Relaxed structures: Fm-3m PbS(110) on Pn-3m Cu2O(110)

1 cell of PbS(110) on 1 of Cu2O(110), with [1-10] along [001]; the film is strained by +0.9% and +0.9% in the plane and −0.7% along its normal. The learned potential PET-MAD placed the film on the substrate, for up to three pairs of terminations. DFT then relaxed up to 6 Å on each side of the interface, with the rest of the substrate held and the rest of the film rigid, and the same atoms of each slab alone.

The strained slab of Fm-3m PbS(110) alone (11 Pb and 11 S atoms), relaxed in r2SCAN+rVV10:
22
Lattice="4.2398 0 0 0 5.996 0 0 0 34.56" pbc="T T F"
Pb 2.274 2.959 6.906
S 2.274 5.612 6.977
S 0.153 2.761 8.739
Pb 0.152 5.759 8.804
Pb 2.269 2.8 11.094
S 2.273 5.559 11.119
S 0.152 2.695 13.106
Pb 0.152 5.693 13.106
Pb 2.272 2.695 15.193
S 2.272 5.693 15.193
S 0.152 2.695 17.281
Pb 0.152 5.693 17.281
Pb 2.272 2.695 19.368
S 2.272 5.693 19.368
S 0.152 2.695 21.455
Pb 0.152 5.693 21.455
S 2.273 5.559 23.438
Pb 2.271 2.798 23.466
S 0.153 2.76 25.823
Pb 0.148 5.758 25.757
S 2.27 5.614 27.583
Pb 2.273 2.959 27.654
